Relaxed structures from a DFT study of the reaction AsH2C(CH3)3(g) → AsHC(CH3)3* + H* (dissociative adsorption) at the two atoms of the upper terrace's last dimer (bare Si and bare Si) on clean Si(001)-2×1 with rebonded SB steps

They can include metastable forms and reference structures, such as a clean host or a free molecule. Learned potentials proposed many of the starting structures, and made any amorphous part.

A slab (AsC4H75Si204), relaxed in r2SCAN+rVV10 with the first 128 atoms held:
284
Lattice="15.3748 0 0 0 30.7495 0 0 0 27.5" pbc="T T F"
H 1.922 0.789 6
H 5.766 0.789 6
H 9.609 0.789 6
H 13.453 0.789 6
H 1.922 3.055 6
H 5.766 3.055 6
H 9.609 3.055 6
H 13.453 3.055 6
H 1.922 4.633 6
H 5.766 4.633 6
H 9.609 4.633 6
H 13.453 4.633 6
H 1.922 6.899 6
H 5.766 6.899 6
H 9.609 6.899 6
H 13.453 6.899 6
H 1.922 8.476 6
H 5.766 8.476 6
H 9.609 8.476 6
H 13.453 8.476 6
H 1.922 10.742 6
H 5.766 10.742 6
H 9.609 10.742 6
H 13.453 10.742 6
H 1.922 12.32 6
H 5.766 12.32 6
H 9.609 12.32 6
H 13.453 12.32 6
H 1.922 14.586 6
H 5.766 14.586 6
H 9.609 14.586 6
H 13.453 14.586 6
H 1.922 16.164 6
H 5.766 16.164 6
H 9.609 16.164 6
H 13.453 16.164 6
H 1.922 18.43 6
H 5.766 18.43 6
H 9.609 18.43 6
H 13.453 18.43 6
H 1.922 20.007 6
H 5.766 20.007 6
H 9.609 20.007 6
H 13.453 20.007 6
H 1.922 22.273 6
H 5.766 22.273 6
H 9.609 22.273 6
H 13.453 22.273 6
H 1.922 23.851 6
H 5.766 23.851 6
H 9.609 23.851 6
H 13.453 23.851 6
H 1.922 26.117 6
H 5.766 26.117 6
H 9.609 26.117 6
H 13.453 26.117 6
H 1.922 27.695 6
H 5.766 27.695 6
H 9.609 27.695 6
H 13.453 27.695 6
H 1.922 29.961 6
H 5.766 29.961 6
H 9.609 29.961 6
H 13.453 29.961 6
Si 1.922 1.922 6.968
Si 5.766 1.922 6.968
Si 9.609 1.922 6.968
Si 13.453 1.922 6.968
Si 1.922 5.766 6.968
Si 5.766 5.766 6.968
Si 9.609 5.766 6.968
Si 13.453 5.766 6.968
Si 1.922 9.609 6.968
Si 5.766 9.609 6.968
Si 9.609 9.609 6.968
Si 13.453 9.609 6.968
Si 1.922 13.453 6.968
Si 5.766 13.453 6.968
Si 9.609 13.453 6.968
Si 13.453 13.453 6.968
Si 1.922 17.297 6.968
Si 5.766 17.297 6.968
Si 9.609 17.297 6.968
Si 13.453 17.297 6.968
Si 1.922 21.14 6.968
Si 5.766 21.14 6.968
Si 9.609 21.14 6.968
Si 13.453 21.14 6.968
Si 1.922 24.984 6.968
Si 5.766 24.984 6.968
Si 9.609 24.984 6.968
Si 13.453 24.984 6.968
Si 1.922 28.828 6.968
Si 5.766 28.828 6.968
Si 9.609 28.828 6.968
Si 13.453 28.828 6.968
Si 0 1.922 8.327
Si 3.844 1.922 8.327
Si 7.687 1.922 8.327
Si 11.531 1.922 8.327
Si 0 5.766 8.327
Si 3.844 5.766 8.327
Si 7.687 5.766 8.327
Si 11.531 5.766 8.327
Si 0 9.609 8.327
Si 3.844 9.609 8.327
Si 7.687 9.609 8.327
Si 11.531 9.609 8.327
Si 0 13.453 8.327
Si 3.844 13.453 8.327
Si 7.687 13.453 8.327
Si 11.531 13.453 8.327
Si 0 17.297 8.327
Si 3.844 17.297 8.327
Si 7.687 17.297 8.327
Si 11.531 17.297 8.327
Si 0 21.14 8.327
Si 3.844 21.14 8.327
Si 7.687 21.14 8.327
Si 11.531 21.14 8.327
Si 0 24.984 8.327
Si 3.844 24.984 8.327
Si 7.687 24.984 8.327
Si 11.531 24.984 8.327
Si 0 28.828 8.327
Si 3.844 28.828 8.327
Si 7.687 28.828 8.327
Si 11.531 28.828 8.327
Si 0.001 3.834 9.614
Si 7.686 3.834 9.614
Si 3.843 3.854 9.616
Si 11.531 3.854 9.615
Si 3.828 11.529 9.628
Si 7.636 11.518 9.613
Si 11.521 11.53 9.615
Si 15.331 11.518 9.613
Si 0.014 26.907 9.618
Si 3.891 26.922 9.618
Si 7.702 26.907 9.618
Si 11.579 26.922 9.618
Si 0 15.376 9.674
Si 3.886 15.371 9.669
Si 7.682 15.376 9.673
Si 11.572 15.373 9.668
Si 3.874 19.22 9.713
Si 7.656 19.216 9.714
Si 11.56 19.219 9.712
Si 15.34 19.216 9.713
Si 3.85 23.06 9.675
Si 7.651 23.063 9.67
Si 11.537 23.059 9.677
Si 15.339 23.063 9.671
Si 3.845 7.716 9.789
Si 7.692 7.703 9.798
Si 11.532 7.716 9.789
Si 15.372 7.704 9.799
Si 0.001 30.723 9.781
Si 3.841 30.737 9.792
Si 7.684 30.723 9.781
Si 11.529 30.736 9.791
Si 1.921 3.845 10.94
Si 5.766 3.844 10.939
Si 9.608 3.84 10.938
Si 13.454 3.84 10.937
Si 1.883 11.494 10.897
Si 9.568 11.473 10.862
Si 13.429 11.559 10.95
Si 1.956 26.943 10.888
Si 9.644 26.941 10.887
Si 5.73 11.563 10.978
Si 1.95 15.355 10.963
Si 9.632 15.356 10.957
Si 1.919 19.216 11.009
Si 9.608 19.213 11.011
Si 1.902 23.074 10.966
Si 9.587 23.074 10.967
Si 5.804 26.865 10.97
Si 13.492 26.864 10.97
Si 5.787 15.4 11.079
Si 13.477 15.404 11.075
Si 5.748 23.025 11.078
Si 13.436 23.023 11.081
Si 1.927 7.745 11.233
Si 5.764 7.759 11.233
Si 9.62 7.752 11.239
Si 13.445 7.77 11.241
Si 5.764 19.213 11.187
Si 13.449 19.212 11.187
Si 1.913 30.701 11.228
Si 5.768 30.686 11.227
Si 9.597 30.694 11.223
Si 13.459 30.679 11.221
Si 1.916 13.391 12.218
Si 9.595 13.373 12.171
Si 1.93 25.045 12.203
Si 9.616 25.044 12.204
Si 13.478 13.439 12.339
Si 1.94 17.265 12.311
Si 9.628 17.263 12.316
Si 1.909 21.163 12.317
Si 9.595 21.16 12.316
Si 9.49 1.998 12.449
Si 13.566 1.991 12.445
Si 13.355 5.688 12.448
Si 5.796 13.444 12.366
Si 5.738 24.983 12.357
Si 13.423 24.982 12.357
Si 1.815 2.009 12.458
Si 5.867 2.002 12.455
Si 2.028 5.683 12.456
Si 5.664 5.689 12.453
Si 9.712 5.68 12.451
Si 9.508 9.832 12.523
Si 13.553 9.855 12.548
Si 2.004 28.643 12.537
Si 9.692 28.64 12.537
Si 1.82 9.797 12.561
Si 5.88 9.814 12.575
Si 5.755 17.244 12.558
Si 13.441 17.245 12.561
Si 5.779 21.179 12.558
Si 13.465 21.176 12.56
Si 5.663 28.624 12.552
Si 13.349 28.623 12.553
Si 3.843 2.903 13.191
Si 11.53 2.862 13.168
Si 0.002 4.786 13.189
Si 7.686 4.786 13.189
Si 3.843 10.695 13.35
Si 7.685 27.731 13.341
Si 15.372 27.733 13.343
Si 11.517 10.667 13.519
Si 11.475 13.163 13.536
Si 0.027 12.928 13.618
Si 7.736 12.915 13.608
Si 3.807 13.141 13.581
Si 0.039 25.279 13.569
Si 7.728 25.281 13.572
Si 3.805 25.496 13.613
Si 11.491 25.495 13.616
Si 3.741 17.025 13.837
Si 11.427 17.038 13.845
Si 7.789 17.141 13.791
Si 0.104 17.165 13.788
Si 0.109 21.339 13.839
Si 3.749 21.284 13.794
Si 11.433 21.279 13.794
Si 7.794 21.369 13.839
Si 7.683 2.556 13.903
Si 15.371 2.556 13.903
Si 3.847 5.133 13.9
Si 11.535 5.08 13.865
Si 0.007 10.433 14.028
Si 7.728 10.425 14.034
Si 3.817 27.991 13.986
Si 11.503 27.992 13.991
Si 8.652 14.939 14.409
Si 0.943 14.952 14.407
Si 2.893 23.473 14.405
Si 10.576 23.474 14.408
Si 2.99 19.163 14.571
Si 10.722 19.172 14.64
Si 8.492 19.242 14.659
Si 0.765 19.234 14.767
Si 10.876 14.983 15.049
Si 0.666 23.415 15.009
Si 8.35 23.43 15.035
H 10.209 7.685 15.124
Si 3.174 14.983 15.055
H 12.791 7.71 15.181
As 11.464 10.284 15.883
C 10.209 7.776 16.213
C 12.741 7.8 16.269
H 9.295 8.294 16.513
H 10.295 11.002 16.493
H 12.61 11.002 16.536
H 10.185 6.763 16.622
H 13.63 8.332 16.613
H 12.764 6.786 16.678
C 11.457 8.487 16.721
C 11.421 8.669 18.233
H 10.521 9.192 18.559
H 12.295 9.21 18.601
H 11.42 7.681 18.703

A slab (AsC4H75Si204), relaxed in r2SCAN+rVV10 with the first 128 atoms held:
284
Lattice="15.3748 0 0 0 30.7495 0 0 0 27.5" pbc="T T F"
H 1.922 0.789 6
H 5.766 0.789 6
H 9.609 0.789 6
H 13.453 0.789 6
H 1.922 3.055 6
H 5.766 3.055 6
H 9.609 3.055 6
H 13.453 3.055 6
H 1.922 4.633 6
H 5.766 4.633 6
H 9.609 4.633 6
H 13.453 4.633 6
H 1.922 6.899 6
H 5.766 6.899 6
H 9.609 6.899 6
H 13.453 6.899 6
H 1.922 8.476 6
H 5.766 8.476 6
H 9.609 8.476 6
H 13.453 8.476 6
H 1.922 10.742 6
H 5.766 10.742 6
H 9.609 10.742 6
H 13.453 10.742 6
H 1.922 12.32 6
H 5.766 12.32 6
H 9.609 12.32 6
H 13.453 12.32 6
H 1.922 14.586 6
H 5.766 14.586 6
H 9.609 14.586 6
H 13.453 14.586 6
H 1.922 16.164 6
H 5.766 16.164 6
H 9.609 16.164 6
H 13.453 16.164 6
H 1.922 18.43 6
H 5.766 18.43 6
H 9.609 18.43 6
H 13.453 18.43 6
H 1.922 20.007 6
H 5.766 20.007 6
H 9.609 20.007 6
H 13.453 20.007 6
H 1.922 22.273 6
H 5.766 22.273 6
H 9.609 22.273 6
H 13.453 22.273 6
H 1.922 23.851 6
H 5.766 23.851 6
H 9.609 23.851 6
H 13.453 23.851 6
H 1.922 26.117 6
H 5.766 26.117 6
H 9.609 26.117 6
H 13.453 26.117 6
H 1.922 27.695 6
H 5.766 27.695 6
H 9.609 27.695 6
H 13.453 27.695 6
H 1.922 29.961 6
H 5.766 29.961 6
H 9.609 29.961 6
H 13.453 29.961 6
Si 1.922 1.922 6.968
Si 5.766 1.922 6.968
Si 9.609 1.922 6.968
Si 13.453 1.922 6.968
Si 1.922 5.766 6.968
Si 5.766 5.766 6.968
Si 9.609 5.766 6.968
Si 13.453 5.766 6.968
Si 1.922 9.609 6.968
Si 5.766 9.609 6.968
Si 9.609 9.609 6.968
Si 13.453 9.609 6.968
Si 1.922 13.453 6.968
Si 5.766 13.453 6.968
Si 9.609 13.453 6.968
Si 13.453 13.453 6.968
Si 1.922 17.297 6.968
Si 5.766 17.297 6.968
Si 9.609 17.297 6.968
Si 13.453 17.297 6.968
Si 1.922 21.14 6.968
Si 5.766 21.14 6.968
Si 9.609 21.14 6.968
Si 13.453 21.14 6.968
Si 1.922 24.984 6.968
Si 5.766 24.984 6.968
Si 9.609 24.984 6.968
Si 13.453 24.984 6.968
Si 1.922 28.828 6.968
Si 5.766 28.828 6.968
Si 9.609 28.828 6.968
Si 13.453 28.828 6.968
Si 0 1.922 8.327
Si 3.844 1.922 8.327
Si 7.687 1.922 8.327
Si 11.531 1.922 8.327
Si 0 5.766 8.327
Si 3.844 5.766 8.327
Si 7.687 5.766 8.327
Si 11.531 5.766 8.327
Si 0 9.609 8.327
Si 3.844 9.609 8.327
Si 7.687 9.609 8.327
Si 11.531 9.609 8.327
Si 0 13.453 8.327
Si 3.844 13.453 8.327
Si 7.687 13.453 8.327
Si 11.531 13.453 8.327
Si 0 17.297 8.327
Si 3.844 17.297 8.327
Si 7.687 17.297 8.327
Si 11.531 17.297 8.327
Si 0 21.14 8.327
Si 3.844 21.14 8.327
Si 7.687 21.14 8.327
Si 11.531 21.14 8.327
Si 0 24.984 8.327
Si 3.844 24.984 8.327
Si 7.687 24.984 8.327
Si 11.531 24.984 8.327
Si 0 28.828 8.327
Si 3.844 28.828 8.327
Si 7.687 28.828 8.327
Si 11.531 28.828 8.327
Si 0 3.834 9.616
Si 7.688 3.834 9.616
Si 3.843 3.854 9.615
Si 11.53 3.854 9.614
Si 3.828 11.53 9.628
Si 7.633 11.519 9.612
Si 11.519 11.531 9.612
Si 15.333 11.52 9.611
Si 0.014 26.907 9.618
Si 3.891 26.922 9.619
Si 7.701 26.907 9.618
Si 11.579 26.923 9.618
Si 3.886 15.371 9.67
Si 7.685 15.374 9.676
Si 11.573 15.371 9.668
Si 15.37 15.374 9.678
Si 3.875 19.219 9.713
Si 7.656 19.215 9.714
Si 11.56 19.219 9.711
Si 15.341 19.215 9.713
Si 3.851 23.059 9.676
Si 7.652 23.063 9.671
Si 11.537 23.059 9.676
Si 15.339 23.063 9.671
Si 0 7.702 9.794
Si 3.845 7.716 9.788
Si 7.689 7.702 9.793
Si 11.532 7.714 9.783
Si 3.841 30.737 9.793
Si 7.686 30.725 9.784
Si 11.528 30.737 9.792
Si 15.373 30.725 9.784
Si 1.922 3.846 10.939
Si 5.766 3.845 10.939
Si 9.611 3.847 10.94
Si 13.451 3.848 10.939
Si 1.883 11.495 10.899
Si 9.566 11.479 10.858
Si 13.43 11.562 10.941
Si 1.955 26.943 10.889
Si 9.643 26.944 10.888
Si 5.729 11.561 10.981
Si 9.637 15.348 10.963
Si 1.95 15.354 10.963
Si 1.92 19.215 11.009
Si 9.608 19.211 11.01
Si 1.902 23.075 10.966
Si 9.588 23.074 10.967
Si 5.804 26.865 10.971
Si 13.492 26.867 10.97
Si 5.788 15.398 11.081
Si 13.471 15.395 11.082
Si 5.749 23.023 11.08
Si 13.437 23.022 11.08
Si 1.927 7.744 11.231
Si 9.617 7.748 11.227
Si 5.764 7.757 11.233
Si 13.448 7.765 11.228
Si 5.764 19.21 11.188
Si 13.448 19.21 11.185
Si 1.912 30.702 11.228
Si 5.769 30.687 11.227
Si 9.601 30.704 11.229
Si 13.455 30.689 11.227
Si 1.914 13.392 12.222
Si 9.606 13.366 12.187
Si 1.93 25.045 12.204
Si 9.617 25.045 12.203
Si 1.941 17.265 12.31
Si 9.631 17.26 12.314
Si 1.91 21.163 12.315
Si 9.597 21.159 12.316
Si 13.349 5.695 12.45
Si 5.796 13.442 12.369
Si 13.464 13.426 12.351
Si 5.737 24.982 12.358
Si 13.423 24.983 12.355
Si 1.814 2.011 12.457
Si 5.868 2.003 12.454
Si 9.504 2.013 12.46
Si 13.552 2.007 12.456
Si 2.029 5.683 12.456
Si 5.663 5.688 12.453
Si 9.716 5.687 12.453
Si 9.508 9.824 12.499
Si 13.553 9.848 12.517
Si 2.004 28.644 12.538
Si 9.692 28.645 12.537
Si 1.817 9.796 12.559
Si 5.882 9.811 12.577
Si 5.756 17.241 12.561
Si 13.44 17.243 12.558
Si 5.78 21.176 12.559
Si 13.466 21.173 12.558
Si 5.663 28.626 12.554
Si 13.35 28.626 12.553
Si 3.843 2.903 13.191
Si 11.53 2.908 13.202
Si 7.689 4.788 13.186
Si 15.373 4.79 13.185
Si 3.842 10.693 13.348
Si 7.685 27.732 13.341
Si 15.372 27.734 13.344
Si 11.518 10.615 13.519
Si 0.022 12.923 13.62
Si 7.735 12.909 13.612
Si 3.806 13.139 13.583
Si 11.473 13.127 13.574
Si 0.038 25.278 13.567
Si 7.728 25.279 13.571
Si 3.804 25.494 13.615
Si 11.491 25.495 13.614
Si 3.741 17.024 13.839
Si 11.429 17.027 13.843
Si 7.794 17.138 13.789
Si 0.103 17.162 13.783
Si 0.11 21.332 13.837
Si 3.749 21.282 13.796
Si 11.436 21.278 13.793
Si 7.797 21.35 13.839
Si 7.683 2.56 13.903
Si 15.369 2.563 13.9
Si 3.847 5.132 13.902
Si 11.534 5.146 13.906
Si 7.74 10.415 14.027
Si 15.37 10.424 14.016
Si 3.816 27.991 13.987
Si 11.503 27.991 13.987
Si 0.935 14.948 14.409
Si 8.658 14.931 14.412
Si 2.89 23.471 14.405
Si 10.581 23.472 14.406
Si 2.983 19.161 14.565
Si 10.706 19.164 14.607
Si 8.477 19.229 14.702
Si 0.757 19.227 14.779
Si 0.663 23.411 15.004
Si 8.355 23.42 15.021
Si 3.167 14.98 15.052
Si 10.884 14.979 15.066
As 11.516 9.638 15.719
H 10.398 8.655 15.916
H 12.716 8.759 15.924
H 10.098 12.198 16.408
H 12.641 12.353 16.385
H 13.622 11.149 17.243
C 11.47 10.783 17.34
H 9.29 10.907 17.313
C 10.162 11.563 17.295
C 12.681 11.705 17.263
H 12.686 12.351 18.146
H 10.114 12.22 18.169
H 10.69 9.179 18.595
H 12.462 9.286 18.579
C 11.537 9.866 18.555
H 11.508 10.482 19.459

A slab (AsC4H75Si204), relaxed in r2SCAN+rVV10 with the first 128 atoms held:
284
Lattice="15.3748 0 0 0 30.7495 0 0 0 27.5" pbc="T T F"
H 1.922 0.789 6
H 5.766 0.789 6
H 9.609 0.789 6
H 13.453 0.789 6
H 1.922 3.055 6
H 5.766 3.055 6
H 9.609 3.055 6
H 13.453 3.055 6
H 1.922 4.633 6
H 5.766 4.633 6
H 9.609 4.633 6
H 13.453 4.633 6
H 1.922 6.899 6
H 5.766 6.899 6
H 9.609 6.899 6
H 13.453 6.899 6
H 1.922 8.476 6
H 5.766 8.476 6
H 9.609 8.476 6
H 13.453 8.476 6
H 1.922 10.742 6
H 5.766 10.742 6
H 9.609 10.742 6
H 13.453 10.742 6
H 1.922 12.32 6
H 5.766 12.32 6
H 9.609 12.32 6
H 13.453 12.32 6
H 1.922 14.586 6
H 5.766 14.586 6
H 9.609 14.586 6
H 13.453 14.586 6
H 1.922 16.164 6
H 5.766 16.164 6
H 9.609 16.164 6
H 13.453 16.164 6
H 1.922 18.43 6
H 5.766 18.43 6
H 9.609 18.43 6
H 13.453 18.43 6
H 1.922 20.007 6
H 5.766 20.007 6
H 9.609 20.007 6
H 13.453 20.007 6
H 1.922 22.273 6
H 5.766 22.273 6
H 9.609 22.273 6
H 13.453 22.273 6
H 1.922 23.851 6
H 5.766 23.851 6
H 9.609 23.851 6
H 13.453 23.851 6
H 1.922 26.117 6
H 5.766 26.117 6
H 9.609 26.117 6
H 13.453 26.117 6
H 1.922 27.695 6
H 5.766 27.695 6
H 9.609 27.695 6
H 13.453 27.695 6
H 1.922 29.961 6
H 5.766 29.961 6
H 9.609 29.961 6
H 13.453 29.961 6
Si 1.922 1.922 6.968
Si 5.766 1.922 6.968
Si 9.609 1.922 6.968
Si 13.453 1.922 6.968
Si 1.922 5.766 6.968
Si 5.766 5.766 6.968
Si 9.609 5.766 6.968
Si 13.453 5.766 6.968
Si 1.922 9.609 6.968
Si 5.766 9.609 6.968
Si 9.609 9.609 6.968
Si 13.453 9.609 6.968
Si 1.922 13.453 6.968
Si 5.766 13.453 6.968
Si 9.609 13.453 6.968
Si 13.453 13.453 6.968
Si 1.922 17.297 6.968
Si 5.766 17.297 6.968
Si 9.609 17.297 6.968
Si 13.453 17.297 6.968
Si 1.922 21.14 6.968
Si 5.766 21.14 6.968
Si 9.609 21.14 6.968
Si 13.453 21.14 6.968
Si 1.922 24.984 6.968
Si 5.766 24.984 6.968
Si 9.609 24.984 6.968
Si 13.453 24.984 6.968
Si 1.922 28.828 6.968
Si 5.766 28.828 6.968
Si 9.609 28.828 6.968
Si 13.453 28.828 6.968
Si 0 1.922 8.327
Si 3.844 1.922 8.327
Si 7.687 1.922 8.327
Si 11.531 1.922 8.327
Si 0 5.766 8.327
Si 3.844 5.766 8.327
Si 7.687 5.766 8.327
Si 11.531 5.766 8.327
Si 0 9.609 8.327
Si 3.844 9.609 8.327
Si 7.687 9.609 8.327
Si 11.531 9.609 8.327
Si 0 13.453 8.327
Si 3.844 13.453 8.327
Si 7.687 13.453 8.327
Si 11.531 13.453 8.327
Si 0 17.297 8.327
Si 3.844 17.297 8.327
Si 7.687 17.297 8.327
Si 11.531 17.297 8.327
Si 0 21.14 8.327
Si 3.844 21.14 8.327
Si 7.687 21.14 8.327
Si 11.531 21.14 8.327
Si 0 24.984 8.327
Si 3.844 24.984 8.327
Si 7.687 24.984 8.327
Si 11.531 24.984 8.327
Si 0 28.828 8.327
Si 3.844 28.828 8.327
Si 7.687 28.828 8.327
Si 11.531 28.828 8.327
Si 0.001 3.834 9.613
Si 7.686 3.833 9.614
Si 3.842 3.854 9.616
Si 11.531 3.854 9.615
Si 3.83 11.529 9.628
Si 7.635 11.518 9.614
Si 11.52 11.53 9.614
Si 15.331 11.518 9.612
Si 0.015 26.907 9.618
Si 3.892 26.922 9.619
Si 7.703 26.907 9.618
Si 11.58 26.922 9.618
Si -0.001 15.376 9.674
Si 3.885 15.371 9.67
Si 7.681 15.376 9.674
Si 11.57 15.373 9.667
Si 3.875 19.219 9.713
Si 7.656 19.216 9.714
Si 11.561 19.22 9.712
Si 15.341 19.216 9.713
Si 3.85 23.059 9.676
Si 7.651 23.063 9.67
Si 11.536 23.059 9.676
Si 15.339 23.063 9.671
Si 3.845 7.716 9.789
Si 7.692 7.703 9.797
Si 11.532 7.716 9.789
Si 15.372 7.704 9.798
Si 0.001 30.723 9.781
Si 3.841 30.737 9.792
Si 7.684 30.723 9.781
Si 11.528 30.736 9.791
Si 1.921 3.845 10.94
Si 5.765 3.843 10.938
Si 9.607 3.84 10.938
Si 13.455 3.841 10.937
Si 1.884 11.492 10.896
Si 9.568 11.472 10.863
Si 13.43 11.558 10.948
Si 1.956 26.943 10.888
Si 9.645 26.94 10.887
Si 5.73 11.562 10.981
Si 1.949 15.355 10.965
Si 9.631 15.356 10.958
Si 1.92 19.216 11.009
Si 9.609 19.212 11.011
Si 1.901 23.075 10.966
Si 9.587 23.073 10.967
Si 5.806 26.865 10.97
Si 13.492 26.865 10.97
Si 5.786 15.4 11.081
Si 13.475 15.404 11.072
Si 5.748 23.024 11.079
Si 13.435 23.025 11.079
Si 1.926 7.744 11.233
Si 5.764 7.758 11.234
Si 9.62 7.752 11.238
Si 13.445 7.769 11.241
Si 5.765 19.211 11.188
Si 13.449 19.214 11.186
Si 1.913 30.701 11.228
Si 5.768 30.686 11.226
Si 9.597 30.694 11.222
Si 13.459 30.68 11.221
Si 1.915 13.389 12.216
Si 9.596 13.373 12.171
Si 1.932 25.045 12.204
Si 9.616 25.043 12.205
Si 13.477 13.438 12.336
Si 1.939 17.267 12.312
Si 9.628 17.264 12.317
Si 1.91 21.162 12.317
Si 9.596 21.159 12.316
Si 9.49 1.999 12.449
Si 13.566 1.992 12.445
Si 13.354 5.688 12.449
Si 5.798 13.444 12.368
Si 5.739 24.983 12.357
Si 13.423 24.983 12.357
Si 1.813 2.009 12.458
Si 5.867 2.001 12.454
Si 2.027 5.682 12.457
Si 5.662 5.688 12.453
Si 9.71 5.681 12.451
Si 9.509 9.829 12.522
Si 13.554 9.855 12.546
Si 2.005 28.644 12.538
Si 9.691 28.641 12.536
Si 1.818 9.797 12.559
Si 5.882 9.812 12.579
Si 5.756 17.243 12.561
Si 13.438 17.245 12.557
Si 5.781 21.178 12.558
Si 13.464 21.179 12.558
Si 5.662 28.625 12.553
Si 13.35 28.624 12.553
Si 3.842 2.902 13.19
Si 11.53 2.863 13.168
Si 0 4.784 13.19
Si 7.685 4.783 13.188
Si 3.843 10.694 13.345
Si 7.684 27.731 13.341
Si 15.373 27.734 13.342
Si 11.518 10.665 13.516
Si 11.477 13.16 13.535
Si 0.024 12.927 13.615
Si 7.738 12.914 13.611
Si 3.806 13.142 13.58
Si 0.04 25.28 13.569
Si 7.728 25.28 13.573
Si 3.807 25.497 13.614
Si 11.491 25.497 13.616
Si 3.739 17.033 13.838
Si 11.428 17.037 13.845
Si 7.791 17.138 13.794
Si 0.098 17.158 13.784
Si 3.75 21.283 13.794
Si 11.434 21.282 13.793
Si 0.107 21.351 13.836
Si 7.796 21.367 13.84
Si 7.682 2.553 13.905
Si 15.37 2.554 13.905
Si 3.846 5.132 13.901
Si 11.534 5.081 13.865
Si 0.008 10.433 14.03
Si 7.731 10.422 14.039
Si 3.817 27.993 13.989
Si 11.503 27.993 13.989
Si 8.661 14.937 14.408
Si 0.937 14.951 14.405
Si 2.898 23.474 14.407
Si 10.575 23.476 14.406
Si 3.002 19.169 14.593
Si 10.731 19.173 14.64
Si 0.774 19.237 14.724
Si 8.5 19.239 14.653
Si 3.167 14.986 15.046
Si 0.67 23.42 15.011
Si 8.35 23.429 15.038
H 12.78 7.701 15.149
Si 10.886 14.98 15.052
H 10.2 7.681 15.191
As 11.481 10.287 15.883
C 12.776 7.808 16.237
C 10.244 7.778 16.278
H 13.677 8.35 16.533
H 10.311 10.999 16.501
H 12.625 11.023 16.522
H 9.342 8.293 16.614
H 10.242 6.767 16.694
H 12.824 6.801 16.661
C 11.509 8.495 16.733
C 11.532 8.689 18.243
H 10.647 9.218 18.601
H 12.422 9.228 18.571
H 11.546 7.704 18.72
